Relaxed crystal structures

HgCd5O6 (C2/m), relaxed in r2SCAN:
{"group": "C2/m", "cell": {"a": 5.809, "b": 10.029, "c": 5.807, "beta": 109.81}, "sites": [["Hg", "2a", 0, 0, 0], ["Cd", "2d", 0, 0.5, 0.5], ["Cd", "4g", 0, 0.3334, 0], ["Cd", "4h", 0, 0.1652, 0.5], ["O", "4i", 0.258, 0, 0.7418], ["O", "8j", 0.2459, 0.3292, 0.7473]]}
